Relaxed crystal structures

Y9Al5S21 (R3), relaxed in HSE06:
{"group": "R3", "cell": {"a": 16.666, "c": 18.25}, "sites": [["Y", "9b", 0.021, 0.8259, 0], ["Y", "9b", 0.0252, 0.8202, 0.3226], ["Y", "9b", 0.0302, 0.8265, 0.6606], ["Y", "9b", 0.1536, 0.462, 0.4884], ["Y", "9b", 0.1571, 0.4657, 0.8295], ["Y", "9b", 0.1616, 0.4684, 0.1653], ["Al", "3a", 0, 0, 0.2122], ["Al", "3a", 0, 0, 0.3937], ["Al", "3a", 0, 0, 0.7109], ["Al", "3a", 0, 0, 0.8929], ["Al", "9b", 0.0017, 0.3384, 0.6864], ["Al", "9b", 0.0041, 0.668, 0.5197], ["S", "9b", 0, 0.3345, 0.8979], ["S", "9b", 0.001, 0.6689, 0.7312], ["S", "9b", 0.0109, 0.4602, 0.4037], ["S", "9b", 0.011, 0.8863, 0.4574], ["S", "9b", 0.0116, 0.8925, 0.7967], ["S", "9b", 0.0135, 0.8847, 0.1447], ["S", "9b", 0.0194, 0.4663, 0.7405], ["S", "9b", 0.0247, 0.4627, 0.0711], ["S", "9b", 0.119, 0.0117, 0.298], ["S", "9b", 0.1237, 0.009, 0.957], ["S", "9b", 0.1257, 0.7821, 0.907], ["S", "9b", 0.1299, 0.0156, 0.6434], ["S", "9b", 0.1295, 0.7718, 0.238], ["S", "9b", 0.1333, 0.7808, 0.5703]]}

CuZn2AlS4 (I-4), relaxed in HSE06:
{"group": "I-4", "cell": {"a": 5.361, "c": 10.744}, "sites": [["Cu", "2a", 0, 0, 0], ["Zn", "2b", 0, 0, 0.5], ["Zn", "2c", 0, 0.5, 0.25], ["Al", "2d", 0, 0.5, 0.75], ["S", "8g", 0.2415, 0.2562, 0.8732]]}

Cu2AlS3 (Cc), relaxed in HSE06:
{"group": "Cc", "cell": {"a": 6.503, "b": 11.419, "c": 6.374, "beta": 109.57}, "sites": [["Cu", "4a", 0, 0.0816, 0], ["Cu", "4a", 0.0155, 0.2506, 0.4878], ["Al", "4a", 0.0215, 0.4163, -0.0001], ["S", "4a", 0.3915, 0.0784, 0.1222], ["S", "4a", 0.3888, 0.246, 0.6087], ["S", "4a", 0.3868, 0.4127, 0.1212]]}

Cu2AlBS4 (I-4), relaxed in HSE06:
{"group": "I-4", "cell": {"a": 5.168, "c": 9.803}, "sites": [["Cu", "2a", 0, 0, 0], ["Cu", "2c", 0, 0.5, 0.25], ["Al", "2b", 0, 0, 0.5], ["B", "2d", 0, 0.5, 0.75], ["S", "8g", 0.2142, 0.2803, 0.6362]]}
